Relaxed point defects in HfSiO4 (I41/amd)

Each is one defect in a periodic cell, named by the atoms that it adds and removes. Nearby atoms may have rearranged, and its site needn't be the most stable one. Unless it was free, the lattice is the bulk crystal's, which may come from another functional.

O in place of one Si atom (Hf16O65Si15, charge -5, atomic moments summing to 0.9 μB), loosely relaxed in r2SCAN:
96
Lattice="6.582 -6.582 5.9715 6.582 6.582 5.9715 -6.582 -6.582 5.9715" pbc="T T T"
O -1.26 -1.697 2.641
O 1.194 -1.698 2.649
Si -0.034 -1.693 3.701
Hf 3.193 1.626 3.767
O 3.257 -2.903 4.146
O 3.283 -0.479 4.13
O -0.038 -2.92 4.776
O -0.029 -0.502 4.8
Hf -0.03 -5.018 5.22
Si 3.25 -1.68 5.211
O -2.102 -4.957 5.631
O 2.068 -5.04 5.639
O -4.512 -4.934 5.642
O 4.472 -4.836 5.638
O 2.085 1.615 5.699
O 4.534 1.569 5.689
O 2.04 -1.673 6.277
O 4.456 -1.65 6.296
Hf 6.536 -1.76 6.629
Hf 6.482 4.991 6.641
Si -3.31 -4.974 6.728
Si 3.288 -4.939 6.729
Hf -0.032 -1.66 6.695
Si 3.3 1.607 6.738
O 6.53 -6.289 6.937
O 6.369 -3.689 6.967
O -0.028 -6.197 7.139
O 0.004 -3.781 7.094
O 6.561 2.809 7.119
O 6.637 0.367 7.161
O -3.294 -6.223 7.752
O 3.293 -6.168 7.779
O -3.247 -3.757 7.781
O 3.239 -3.711 7.778
O 3.292 0.388 7.819
O 3.289 2.825 7.813
Hf 3.269 -8.241 8.144
Hf -3.347 -8.271 8.203
Si -0.011 -4.972 8.211
Hf 3.346 -1.676 8.232
Si 6.572 1.609 8.202
O 7.617 -2.372 8.312
O -1.229 -1.793 8.535
O -1.26 -8.247 8.604
O 1.198 -8.226 8.598
O 1.229 -1.749 8.594
O 5.409 -1.558 8.646
O -1.227 -4.98 9.277
O 1.206 -4.96 9.277
O 5.335 1.615 9.267
O 7.767 1.638 9.312
O 7.901 -5.012 9.368
O 5.256 -4.932 9.377
Si -0.027 -1.735 9.627
Si -0.026 -8.247 9.658
Hf 3.384 -4.972 9.732
Si 6.766 -1.658 9.661
Hf 3.246 1.629 9.705
Hf 9.908 1.569 9.714
O 8.376 -1.041 9.796
O 3.26 -9.476 10.109
O 3.271 -7.05 10.085
O 3.289 -2.872 10.11
O 9.938 -2.89 10.126
O 3.249 -0.448 10.145
O 10.457 -0.357 10.205
O 0.019 -0.494 10.64
O -0.01 -9.469 10.701
O -0.033 -7.026 10.73
O -0.047 -2.924 10.735
Hf 6.581 -4.95 10.836
O 6.601 -2.845 10.794
O 6.326 -0.459 10.822
Si 9.743 -1.553 11.077
Si 3.28 -8.248 11.172
Hf -0.007 -4.969 11.183
Si 3.251 -1.68 11.201
Hf -0.028 -11.632 11.357
O 2.042 -4.974 11.633
O 4.482 -5.004 11.691
O 4.498 -8.256 12.227
O 2.064 -8.209 12.234
O 2.028 -1.714 12.257
O 4.44 -1.727 12.299
O 10.971 -1.72 12.27
O 8.616 -1.599 12.285
Si 3.252 -4.998 12.715
Hf 6.531 -1.708 12.651
O 6.586 -3.719 13.129
O 6.572 -6.249 13.174
O 3.214 -6.218 13.8
O 3.234 -3.775 13.787
Hf 3.175 -8.305 14.234
Si 6.578 -4.966 14.16
O 7.815 -4.974 15.228
O 5.343 -4.91 15.218

Hf in place of one O atom (Hf17O63Si16, charge +2), loosely relaxed in r2SCAN:
96
Lattice="6.582 -6.582 5.9715 6.582 6.582 5.9715 -6.582 -6.582 5.9715" pbc="T T T"
O -1.223 -1.601 2.604
O 1.255 -1.752 2.681
Si -0.005 -1.63 3.724
Hf 3.306 1.644 3.746
O 3.326 -2.867 4.149
O 3.278 -0.432 4.162
O -0.073 -2.848 4.795
O 0.008 -0.402 4.788
Hf -0.053 -4.928 5.207
Si 3.276 -1.651 5.241
O 1.993 -4.806 5.547
O -4.489 -4.958 5.629
O 4.509 1.649 5.632
O -2.081 -4.932 5.652
O 2.086 1.649 5.679
O 4.452 -4.873 5.782
O 4.487 -1.667 6.325
O 2.047 -1.645 6.316
Si -3.287 -4.932 6.732
Si 3.068 -4.784 6.707
Hf -0.013 -1.625 6.749
Hf 6.577 -1.633 6.721
Si 3.316 1.634 6.732
Hf 6.844 4.662 6.74
Hf 5.099 -6.455 7.054
O 0.012 -6.124 7.119
O 6.785 -3.651 7.116
O 6.57 0.376 7.123
O 6.507 2.736 7.131
O 0.002 -3.677 7.163
O 3.073 -6.144 7.67
O -3.31 -6.144 7.819
O -3.295 -3.707 7.791
O 3.119 -3.669 7.846
O 3.312 0.424 7.806
O 3.303 2.834 7.831
Si 6.818 -4.983 8.067
Hf -3.244 -8.218 8.237
Si -0.006 -4.916 8.21
Hf 3.279 -1.607 8.234
Si 6.559 1.547 8.225
Hf 3.203 -8.319 8.258
O -1.222 -8.179 8.621
O 1.188 -8.224 8.63
O 5.366 -1.666 8.618
O 7.813 -1.616 8.641
O -1.234 -1.575 8.7
O 1.197 -1.496 8.726
O 5.288 -5.166 8.809
O 7.799 1.619 9.248
O 1.209 -4.953 9.302
O -1.217 -4.925 9.292
O 5.357 1.592 9.309
O 7.796 -4.874 9.36
Hf 9.846 1.662 9.647
Si -0.024 -8.176 9.699
Hf 3.256 -4.922 9.694
Si 6.582 -1.661 9.701
Hf 3.298 1.628 9.716
Si -0.033 -1.556 9.798
O 3.273 -9.446 10.14
O 3.296 -7.014 10.072
O 3.342 -2.869 10.127
O 9.856 -2.868 10.088
O 3.342 -0.426 10.127
O 9.855 -0.391 10.184
O -0.032 -9.381 10.773
O -0.009 -6.977 10.774
O 0.071 -2.859 10.779
O 6.539 -2.899 10.759
O 6.591 -0.443 10.788
O -0.131 -0.401 11.045
Hf 0.077 -11.371 11.165
Si 3.298 -8.201 11.201
Hf -0.006 -4.964 11.18
Hf 6.645 -4.936 11.245
Si 9.808 -1.682 11.172
Si 3.387 -1.646 11.187
O 4.531 -4.945 11.515
O 2.093 -4.926 11.602
O 2.08 -8.177 12.27
O 4.511 -8.203 12.287
O 8.627 -1.733 12.274
O 11.056 -1.721 12.251
O 2.188 -1.629 12.283
O 4.565 -1.632 12.285
Si 3.34 -4.934 12.651
Hf 6.583 -1.628 12.684
O 6.563 -6.133 13.105
O 6.572 -3.713 13.12
O 3.337 -3.716 13.739
O 3.334 -6.132 13.759
Hf 3.284 -8.217 14.176
Si 6.568 -4.929 14.2
O 7.807 -4.952 15.259
O 5.372 -4.93 15.313

Hf in place of one O atom (Hf17O63Si16, charge +4), loosely relaxed in r2SCAN:
96
Lattice="6.582 -6.582 5.9715 6.582 6.582 5.9715 -6.582 -6.582 5.9715" pbc="T T T"
O -1.123 -1.415 2.511
O 1.251 -1.744 2.646
Si 0.036 -1.594 3.735
Hf 3.306 1.643 3.744
O 3.338 -2.878 4.15
O 3.268 -0.437 4.157
O -0.098 -2.838 4.751
O 0.026 -0.38 4.794
Hf -0.045 -4.92 5.203
Si 3.274 -1.655 5.239
O 2.022 -4.792 5.524
O -4.473 -4.977 5.627
O -2.069 -4.935 5.646
O 4.523 1.644 5.633
O 2.094 1.656 5.679
O 4.511 -4.926 5.865
O 2.043 -1.653 6.315
O 4.487 -1.677 6.322
Si -3.269 -4.937 6.736
Si 3.059 -4.736 6.7
Hf 6.575 -1.629 6.727
Si 3.325 1.615 6.723
Hf 6.879 4.573 6.714
Hf -0.015 -1.615 6.756
Hf 5.044 -6.456 7.104
O 0.028 -6.12 7.107
O 0.011 -3.675 7.147
O 6.776 -3.665 7.078
O 6.568 0.373 7.109
O 6.553 2.729 7.134
O 3.121 -6.128 7.657
O -3.325 -6.152 7.813
O -3.295 -3.714 7.796
O 3.311 0.422 7.812
O 3.337 2.82 7.828
O 3.097 -3.662 7.859
Si 6.778 -4.907 8.115
Hf -3.233 -8.217 8.243
Si -0.009 -4.912 8.198
Hf 3.277 -1.603 8.229
Si 6.576 1.517 8.229
Hf 3.087 -8.41 8.284
O -1.232 -8.171 8.611
O 1.157 -8.227 8.631
O 5.365 -1.668 8.612
O 7.809 -1.628 8.635
O -1.243 -1.568 8.704
O 1.193 -1.478 8.746
O 5.255 -5.135 8.823
O 7.806 1.606 9.248
O 1.202 -4.966 9.298
O -1.218 -4.932 9.285
O 5.368 1.592 9.295
O 7.782 -4.871 9.369
Hf 9.842 1.655 9.617
Si -0.059 -8.181 9.701
Hf 3.233 -4.908 9.726
Si 6.578 -1.659 9.698
Hf 3.331 1.597 9.72
Si -0.047 -1.552 9.797
O 3.299 -7.037 10.04
O 3.285 -9.455 10.127
O 3.347 -2.873 10.124
O 9.87 -2.865 10.108
O 3.341 -0.433 10.128
O 9.85 -0.385 10.198
O -0.038 -9.397 10.759
O -0.021 -6.997 10.779
O 0.056 -2.856 10.792
O 6.531 -2.89 10.767
O 6.589 -0.438 10.782
Hf 0.151 -11.35 11.126
O -0.154 -0.409 11.097
Si 3.304 -8.203 11.199
Hf -0.012 -5 11.153
Si 3.387 -1.655 11.178
Si 9.791 -1.674 11.179
Hf 6.649 -4.918 11.277
O 4.524 -4.955 11.516
O 2.085 -4.93 11.602
O 2.076 -8.189 12.256
O 4.514 -8.201 12.284
O 2.166 -1.672 12.26
O 8.621 -1.746 12.298
O 11.032 -1.67 12.311
O 4.543 -1.626 12.292
Si 3.336 -4.943 12.652
Hf 6.555 -1.617 12.661
O 6.566 -6.125 13.115
O 6.561 -3.702 13.132
O 3.335 -3.72 13.736
O 3.332 -6.139 13.759
Hf 3.279 -8.226 14.172
Si 6.565 -4.923 14.203
O 5.389 -4.946 15.34
O 7.815 -4.919 15.264

Hf in place of one O atom (Hf17O63Si16, charge +6), loosely relaxed in r2SCAN:
96
Lattice="6.582 -6.582 5.9715 6.582 6.582 5.9715 -6.582 -6.582 5.9715" pbc="T T T"
O -1.069 -1.312 2.506
O 1.257 -1.736 2.632
Si 0.06 -1.634 3.738
Hf 3.31 1.621 3.742
O 3.268 -0.454 4.145
O 3.308 -2.898 4.16
O -0.117 -2.909 4.696
O 0.028 -0.484 4.872
Hf -0.072 -4.925 5.19
Si 3.261 -1.665 5.233
O 1.976 -4.846 5.544
O -4.502 -4.952 5.608
O -2.086 -4.927 5.647
O 4.517 1.611 5.624
O 2.078 1.67 5.676
O 4.471 -4.977 5.79
O 2.034 -1.663 6.325
O 4.487 -1.676 6.298
Si -3.301 -4.945 6.733
Si 3.051 -4.744 6.675
Hf 6.563 -1.567 6.669
Si 3.321 1.635 6.717
Hf 6.852 4.558 6.72
Hf -0.019 -1.645 6.801
O 0.016 -6.101 7.119
O 6.555 -4.149 7.126
O -0.005 -3.669 7.142
O 6.611 0.383 7.075
O 6.487 2.732 7.16
Hf 5.182 -6.208 7.25
O 3.239 -6.107 7.687
O -3.28 -6.185 7.779
O -3.341 -3.736 7.821
O 3.146 -3.668 7.836
O 3.272 0.445 7.813
O 3.41 2.857 7.799
Hf -3.23 -8.23 8.24
Si -0.021 -4.886 8.205
Hf 3.242 -1.584 8.218
Si 6.569 1.503 8.224
Hf 3.163 -8.368 8.27
O 7.766 -1.755 8.522
O 5.347 -1.567 8.524
O -1.203 -8.193 8.631
O 1.194 -8.218 8.657
Si 6.648 -4.233 8.741
O -1.236 -1.516 8.745
O 1.189 -1.464 8.761
O 5.282 -5.159 9.021
O 7.809 -5.143 9.322
O -1.221 -4.914 9.29
O 1.198 -4.944 9.289
O 5.371 1.485 9.303
O 7.786 1.564 9.259
Si 6.55 -1.633 9.596
Hf 9.821 1.641 9.615
Si -0.026 -8.164 9.72
Hf 3.348 1.61 9.711
Hf 3.195 -4.894 9.776
Si -0.033 -1.504 9.831
O 3.351 -9.444 10.101
O 3.311 -7.027 10.062
O 6.465 -3.225 10.102
O 3.375 -2.859 10.102
O 3.332 -0.424 10.139
O 9.796 -0.4 10.14
O 9.889 -2.858 10.154
O -0.028 -9.362 10.816
O -0.012 -6.971 10.779
O 0.027 -2.821 10.806
O 6.622 -0.621 10.823
Hf 0.165 -11.325 10.97
Hf -0.035 -4.968 11.144
Si 3.318 -8.216 11.199
Si 3.4 -1.656 11.186
Si 9.827 -1.626 11.201
O -0.057 -0.332 11.162
Hf 6.641 -5.106 11.327
O 4.517 -4.969 11.555
O 2.066 -4.889 11.609
O 2.066 -8.242 12.23
O 4.513 -8.22 12.315
O 2.175 -1.702 12.27
O 4.599 -1.686 12.266
O 8.64 -1.731 12.317
O 11.074 -1.455 12.334
Si 3.315 -4.944 12.669
Hf 6.582 -1.543 12.781
O 6.562 -3.678 13.003
O 6.581 -6.127 13.139
O 3.291 -6.157 13.754
O 3.321 -3.732 13.759
Si 6.566 -4.852 14.135
Hf 3.304 -8.236 14.182
O 7.825 -4.804 15.188
O 5.403 -4.896 15.28

Hf in place of one O atom (Hf17O63Si16, charge -2), loosely relaxed in r2SCAN:
96
Lattice="6.582 -6.582 5.9715 6.582 6.582 5.9715 -6.582 -6.582 5.9715" pbc="T T T"
O 1.249 -1.739 2.629
O -1.261 -1.682 2.702
Si 0.025 -1.628 3.696
Hf 3.322 1.65 3.758
O 3.316 -0.431 4.135
O 3.311 -2.862 4.15
O 0.004 -2.84 4.798
O 0.036 -0.416 4.781
Hf 0.007 -4.914 5.221
Si 3.289 -1.638 5.218
O 4.416 -5.063 5.589
O -4.502 -4.997 5.638
O -2.074 -4.932 5.646
O 2.048 -4.844 5.575
O 4.517 1.636 5.633
O 2.09 1.645 5.689
O 2.049 -1.535 6.247
O 4.486 -1.688 6.321
Hf 6.744 4.827 6.59
Si -3.291 -4.939 6.721
Hf 0.009 -1.625 6.685
Hf 6.591 -1.638 6.727
Si 3.319 1.643 6.733
Si 3.203 -4.839 6.78
O -0.012 -6.146 7.129
O -0.013 -3.707 7.134
O 6.484 2.833 7.121
O 6.919 -3.568 7.193
O 6.531 0.407 7.152
Hf 5.006 -6.349 7.514
O 2.75 -6.266 7.654
O 2.839 -3.546 7.718
O -3.299 -6.155 7.799
O -3.274 -3.703 7.773
O 3.339 0.427 7.801
O 3.339 2.845 7.819
Hf -3.276 -8.239 8.208
Si 0.012 -4.931 8.216
Si 6.768 -4.878 8.175
Hf 3.278 -1.62 8.201
Si 6.55 1.633 8.207
Hf 3.178 -8.274 8.272
O 1.137 -8.302 8.646
O -1.25 -8.223 8.633
O 5.384 -1.669 8.623
O -1.225 -1.622 8.611
O 1.208 -1.581 8.576
O 7.83 -1.575 8.669
O 7.791 1.656 9.25
O -1.225 -4.946 9.267
O 1.186 -4.94 9.334
O 5.363 1.645 9.316
Hf 3.402 -4.947 9.436
O 5.513 -4.885 9.388
O 7.904 -4.793 9.376
Si -0.06 -8.268 9.733
Si 0.011 -1.64 9.655
Si 6.594 -1.629 9.713
Hf 3.278 1.641 9.719
Hf 9.867 1.635 9.698
O 3.253 -7.008 10.092
O 3.353 -2.866 10.066
O 9.947 -2.863 10.113
O 3.329 -0.433 10.11
O 9.824 -0.443 10.12
O 3.224 -9.457 10.175
O 0.019 -2.884 10.703
O 0.098 -0.449 10.744
O -0.076 -9.464 10.822
O -0.025 -7.031 10.784
O 6.579 -2.832 10.805
O 6.586 -0.409 10.788
Si 3.282 -8.193 11.198
Hf 0.036 -4.965 11.181
Hf 6.588 -4.918 11.214
Si 3.374 -1.672 11.154
Si 9.865 -1.661 11.193
Hf -0.037 -11.584 11.296
O 4.498 -4.958 11.6
O 1.981 -4.927 11.748
O 4.517 -8.203 12.25
O 8.643 -1.786 12.249
O 2.164 -1.665 12.239
O 11.114 -1.582 12.243
O 2.086 -8.148 12.292
O 4.554 -1.644 12.263
Si 3.29 -4.938 12.671
Hf 6.593 -1.645 12.697
O 6.563 -6.147 13.097
O 6.55 -3.715 13.122
O 3.322 -6.145 13.782
O 3.338 -3.716 13.762
Hf 3.288 -8.213 14.178
Si 6.585 -4.941 14.197
O 7.847 -4.948 15.205
O 5.38 -4.959 15.283

Hf in place of one O atom (Hf17O63Si16, charge -4), loosely relaxed in r2SCAN:
96
Lattice="6.582 -6.582 5.9715 6.582 6.582 5.9715 -6.582 -6.582 5.9715" pbc="T T T"
O -1.259 -1.993 2.445
O 1.256 -1.694 2.638
Si -0.15 -1.173 3.443
Hf 3.255 1.632 3.731
O 3.35 -2.884 4.149
O 3.299 -0.442 4.156
O -0.115 -2.671 4.727
O 0.09 -0.311 4.886
Hf -0.03 -4.724 5.156
Si 3.294 -1.664 5.221
O 2.031 -4.787 5.548
O -4.498 -4.988 5.647
O -2.076 -4.924 5.639
O 4.517 1.626 5.615
O 4.432 -5.058 5.685
O 2.105 1.675 5.682
O 4.491 -1.691 6.329
O 2.072 -1.636 6.265
Hf 0 -1.588 6.589
Hf 6.787 4.719 6.565
Si -3.287 -4.954 6.723
Si 3.151 -4.891 6.733
Si 3.335 1.64 6.73
Hf 6.564 -1.706 6.77
O 6.518 2.734 7.034
O -0.018 -6.104 7.113
O 0 -3.675 7.108
O 6.736 -3.676 7.194
O 6.527 0.337 7.191
Hf 5.031 -6.565 7.372
O 2.786 -6.233 7.621
O -3.277 -6.172 7.792
O -3.274 -3.722 7.77
O 3.096 -3.653 7.756
O 3.324 0.403 7.787
O 3.307 2.817 7.839
Hf -3.319 -8.247 8.209
Si 0.021 -4.905 8.206
Hf 3.286 -1.664 8.228
Si 6.55 1.607 8.181
Si 6.443 -4.909 8.341
Hf 3.199 -8.255 8.357
O 1.222 -1.616 8.534
O -1.243 -1.629 8.642
O 1.112 -8.276 8.655
O -1.276 -8.21 8.652
O 5.382 -1.638 8.689
O 7.813 -1.603 8.659
O -1.236 -4.926 9.244
O 7.788 1.719 9.224
O 1.212 -4.976 9.299
O 7.844 -4.879 9.332
O 5.351 1.667 9.281
Hf 3.625 -5.102 9.455
O 5.546 -4.252 9.627
Si 0.037 -1.654 9.633
Si -0.082 -8.273 9.743
Hf 3.283 1.635 9.703
Hf 9.855 1.63 9.683
Si 6.622 -1.56 9.755
O 3.317 -2.853 10.071
O 9.834 -2.879 10.064
O 3.329 -0.415 10.12
O 9.78 -0.437 10.143
O 3.248 -9.486 10.21
O 3.038 -7.046 10.182
O 0.115 -2.931 10.632
O 0.175 -0.459 10.711
O -0.069 -9.48 10.822
O -0.05 -7.053 10.808
O 6.612 -0.285 10.758
O 6.807 -2.674 10.93
Hf 0.053 -4.992 11.138
Si 3.226 -8.236 11.245
Si 3.41 -1.673 11.151
Si 9.884 -1.699 11.176
Hf 0.019 -11.608 11.322
Hf 6.608 -4.812 11.265
O 4.497 -5.06 11.629
O 1.967 -4.979 11.773
O 11.27 -1.728 11.963
O 4.614 -1.645 12.234
O 2.043 -8.265 12.341
O 4.465 -8.168 12.285
O 8.752 -1.755 12.333
O 2.22 -1.666 12.254
Si 3.275 -4.977 12.676
Hf 6.646 -1.562 12.724
O 6.569 -6.135 13.156
O 6.536 -3.695 13.165
O 3.283 -6.164 13.811
O 3.356 -3.741 13.754
Hf 3.277 -8.237 14.194
Si 6.569 -4.932 14.234
O 7.828 -4.929 15.248
O 5.359 -4.977 15.32

Hf in place of one O atom (Hf17O63Si16, charge +3, atomic moments summing to 0.9 μB), loosely relaxed in r2SCAN:
96
Lattice="6.582 -6.582 5.9715 6.582 6.582 5.9715 -6.582 -6.582 5.9715" pbc="T T T"
O -1.234 -1.517 2.599
O 1.225 -1.725 2.659
Si -0.012 -1.613 3.731
Hf 3.313 1.643 3.746
O 3.323 -2.876 4.149
O 3.27 -0.436 4.159
O -0.086 -2.845 4.779
O 0.009 -0.39 4.793
Hf -0.042 -4.922 5.209
Si 3.271 -1.656 5.238
O 2.018 -4.815 5.545
O -4.475 -4.967 5.628
O -2.07 -4.936 5.649
O 4.516 1.645 5.632
O 2.092 1.649 5.68
O 4.497 -4.926 5.828
O 2.044 -1.652 6.316
O 4.485 -1.676 6.32
Si -3.271 -4.934 6.734
Si 3.078 -4.79 6.711
Hf -0.016 -1.62 6.747
Hf 6.573 -1.616 6.723
Si 3.322 1.62 6.728
Hf 6.861 4.616 6.707
Hf 5.108 -6.471 7.071
O 0.02 -6.121 7.116
O 6.783 -3.635 7.084
O 6.572 0.382 7.12
O 6.519 2.736 7.134
O 0.009 -3.676 7.155
O 3.122 -6.166 7.67
O -3.315 -6.146 7.817
O -3.293 -3.711 7.793
O 3.316 0.418 7.81
O 3.318 2.822 7.831
O 3.118 -3.685 7.851
Si 6.808 -4.901 8.096
Hf -3.251 -8.217 8.24
Si -0.005 -4.913 8.206
Hf 3.276 -1.614 8.228
Si 6.569 1.542 8.229
Hf 3.135 -8.377 8.278
O -1.235 -8.172 8.614
O 1.168 -8.221 8.631
O 5.365 -1.665 8.614
O 7.809 -1.617 8.639
O -1.239 -1.572 8.694
O 1.196 -1.487 8.727
O 5.29 -5.154 8.812
O 1.209 -4.962 9.3
O -1.214 -4.925 9.291
O 5.365 1.592 9.307
O 7.803 1.617 9.253
O 7.798 -4.863 9.367
Hf 9.845 1.654 9.632
Si -0.048 -8.169 9.697
Hf 3.245 -4.922 9.712
Si 6.579 -1.659 9.7
Hf 3.323 1.606 9.72
Si -0.039 -1.552 9.786
O 3.267 -9.454 10.137
O 3.279 -7.025 10.066
O 3.343 -2.874 10.122
O 9.862 -2.866 10.1
O 3.341 -0.433 10.124
O 9.852 -0.392 10.189
O -0.035 -9.384 10.76
O -0.022 -6.981 10.778
O 0.063 -2.856 10.772
O 6.535 -2.895 10.761
O 6.589 -0.441 10.787
O -0.136 -0.391 11.043
Hf 0.134 -11.346 11.132
Si 3.293 -8.205 11.203
Hf -0.007 -4.975 11.171
Si 3.386 -1.654 11.181
Si 9.802 -1.678 11.18
Hf 6.65 -4.928 11.263
O 4.528 -4.948 11.516
O 2.089 -4.926 11.604
O 2.073 -8.183 12.268
O 4.507 -8.205 12.284
O 8.625 -1.743 12.29
O 11.047 -1.697 12.281
O 2.18 -1.648 12.272
O 4.553 -1.632 12.287
Si 3.337 -4.937 12.652
Hf 6.566 -1.621 12.671
O 6.565 -6.127 13.111
O 6.569 -3.706 13.124
O 3.333 -3.717 13.739
O 3.335 -6.135 13.76
Hf 3.279 -8.222 14.175
Si 6.567 -4.923 14.199
O 5.384 -4.928 15.325
O 7.813 -4.928 15.26

Hf in place of one O atom (Hf17O63Si16, charge +1, atomic moments summing to 0.8 μB), loosely relaxed in r2SCAN:
96
Lattice="6.582 -6.582 5.9715 6.582 6.582 5.9715 -6.582 -6.582 5.9715" pbc="T T T"
O 1.263 -1.771 2.65
O -1.227 -1.659 2.654
Si 0.029 -1.638 3.708
Hf 3.312 1.656 3.767
O 3.284 -0.433 4.15
O 3.342 -2.879 4.155
O -0.032 -2.847 4.798
O 0.036 -0.405 4.772
Hf -0.064 -4.926 5.199
Si 3.296 -1.651 5.226
O 1.99 -4.819 5.533
O -4.511 -4.966 5.632
O 4.501 1.639 5.634
O -2.097 -4.933 5.65
O 2.073 1.648 5.692
O 4.449 -4.976 5.821
O 4.502 -1.66 6.318
O 2.067 -1.641 6.289
Si -3.308 -4.93 6.73
Si 3.052 -4.815 6.708
Hf 6.588 -1.655 6.722
Hf 0.003 -1.635 6.712
Si 3.303 1.641 6.736
Hf 6.785 4.731 6.657
O 0.003 -6.138 7.118
O -0.01 -3.703 7.137
O 6.777 -3.678 7.136
O 6.564 0.382 7.123
O 6.507 2.767 7.103
Hf 5.089 -6.39 7.368
O 2.965 -6.115 7.726
O -3.327 -6.138 7.821
O -3.298 -3.704 7.793
O 3.146 -3.665 7.818
O 3.312 0.425 7.803
O 3.317 2.846 7.821
Si 6.86 -4.982 8.134
Hf -3.259 -8.215 8.223
Si -0.013 -4.927 8.204
Hf 3.295 -1.611 8.209
Si 6.548 1.58 8.204
Hf 3.205 -8.291 8.265
O 1.17 -8.25 8.628
O -1.233 -8.205 8.626
O 5.378 -1.67 8.62
O -1.213 -1.612 8.636
O 1.222 -1.599 8.625
O 7.823 -1.633 8.648
O 5.313 -5.012 9.038
O 7.789 1.636 9.232
O -1.227 -4.946 9.282
O 1.189 -4.931 9.308
O 5.35 1.618 9.3
O 7.834 -4.776 9.412
Hf 9.837 1.656 9.647
Si -0.033 -8.223 9.71
Hf 3.247 -4.902 9.71
Si 6.591 -1.654 9.705
Si 0.01 -1.612 9.708
Hf 3.274 1.642 9.709
O 3.251 -9.448 10.15
O 3.288 -7.005 10.091
O 3.328 -2.854 10.123
O 9.923 -2.85 10.117
O 3.333 -0.419 10.109
O 9.856 -0.393 10.142
O 0.045 -2.886 10.734
O -0.043 -9.426 10.793
O -0.004 -7.006 10.774
O 6.542 -2.868 10.789
O 0.028 -0.431 10.84
O 6.594 -0.428 10.779
Hf 0.022 -11.47 11.193
Si 3.293 -8.204 11.201
Hf -0.016 -4.976 11.176
Hf 6.612 -4.928 11.227
Si 3.375 -1.628 11.182
Si 9.863 -1.641 11.185
O 4.51 -4.934 11.547
O 2.078 -4.921 11.605
O 2.082 -8.181 12.28
O 4.515 -8.207 12.27
O 8.657 -1.705 12.268
O 2.172 -1.625 12.269
O 4.558 -1.616 12.28
O 11.114 -1.603 12.253
Si 3.317 -4.931 12.662
Hf 6.593 -1.639 12.689
O 6.552 -6.144 13.098
O 6.551 -3.721 13.117
O 3.32 -3.716 13.745
O 3.314 -6.137 13.755
Hf 3.299 -8.22 14.178
Si 6.559 -4.94 14.197
O 7.802 -4.951 15.242
O 5.354 -4.94 15.306

Hf in place of one O atom (Hf17O63Si16, charge +5, atomic moments summing to 0.8 μB), loosely relaxed in r2SCAN:
96
Lattice="6.582 -6.582 5.9715 6.582 6.582 5.9715 -6.582 -6.582 5.9715" pbc="T T T"
O 1.216 -1.71 2.644
O -1.214 -1.421 2.619
Si 0.003 -1.659 3.734
Hf 3.32 1.623 3.748
O 3.268 -0.455 4.147
O 3.298 -2.902 4.158
O -0.097 -2.911 4.743
O 0.02 -0.494 4.867
Hf -0.057 -4.928 5.205
Si 3.261 -1.671 5.23
O -4.512 -4.958 5.611
O -2.088 -4.933 5.648
O 2.001 -4.88 5.57
O 4.513 1.614 5.627
O 2.075 1.658 5.679
O 4.5 -5.018 5.775
O 2.041 -1.669 6.322
O 4.489 -1.677 6.293
Si -3.306 -4.946 6.732
Si 3.102 -4.818 6.694
Hf 6.56 -1.547 6.673
Si 3.317 1.635 6.722
Hf 6.827 4.643 6.689
Hf -0.02 -1.659 6.776
O 0.013 -6.105 7.128
O 6.56 -4.119 7.137
O -0.004 -3.681 7.142
O 6.611 0.406 7.091
O 6.472 2.767 7.158
Hf 5.281 -6.229 7.268
O 3.251 -6.157 7.717
O -3.273 -6.179 7.786
O -3.34 -3.734 7.817
O 3.191 -3.702 7.827
O 3.279 0.437 7.812
O 3.391 2.855 7.802
Hf -3.261 -8.229 8.24
Si -0.014 -4.89 8.214
Hf 3.243 -1.604 8.208
Si 6.565 1.552 8.223
Hf 3.191 -8.347 8.273
O 7.769 -1.728 8.531
O 5.348 -1.556 8.527
O -1.216 -8.187 8.634
O 1.189 -8.211 8.66
Si 6.657 -4.22 8.75
O -1.232 -1.539 8.702
O 1.195 -1.496 8.714
O 5.327 -5.174 9.066
O 7.833 -5.114 9.327
O -1.215 -4.91 9.295
O 1.207 -4.939 9.29
O 5.373 1.509 9.314
O 7.784 1.588 9.269
Si 6.551 -1.617 9.599
Hf 9.823 1.637 9.626
Si -0.032 -8.15 9.721
Hf 3.345 1.611 9.708
Hf 3.209 -4.914 9.763
Si -0.026 -1.515 9.786
O 3.313 -9.452 10.115
O 3.271 -7.019 10.096
O 6.47 -3.207 10.107
O 3.365 -2.862 10.099
O 3.331 -0.428 10.13
O 9.803 -0.408 10.127
O 9.895 -2.858 10.151
O -0.029 -9.353 10.815
O -0.016 -6.954 10.785
O 0.031 -2.817 10.777
O 6.622 -0.61 10.83
Hf 0.145 -11.329 10.961
O -0.041 -0.319 11.019
Si 3.296 -8.223 11.205
Hf -0.027 -4.931 11.165
Si 3.398 -1.656 11.184
Si 9.845 -1.625 11.204
Hf 6.635 -5.116 11.311
O 4.517 -4.963 11.561
O 2.069 -4.887 11.609
O 2.054 -8.246 12.247
O 4.502 -8.226 12.306
O 2.183 -1.671 12.275
O 4.605 -1.693 12.259
O 8.646 -1.729 12.309
O 11.099 -1.458 12.31
Si 3.311 -4.937 12.67
Hf 6.588 -1.547 12.788
O 6.568 -3.679 12.99
O 6.577 -6.131 13.132
O 3.291 -6.152 13.753
O 3.31 -3.727 13.76
Si 6.566 -4.85 14.123
Hf 3.305 -8.235 14.181
O 7.818 -4.807 15.181
O 5.394 -4.868 15.256
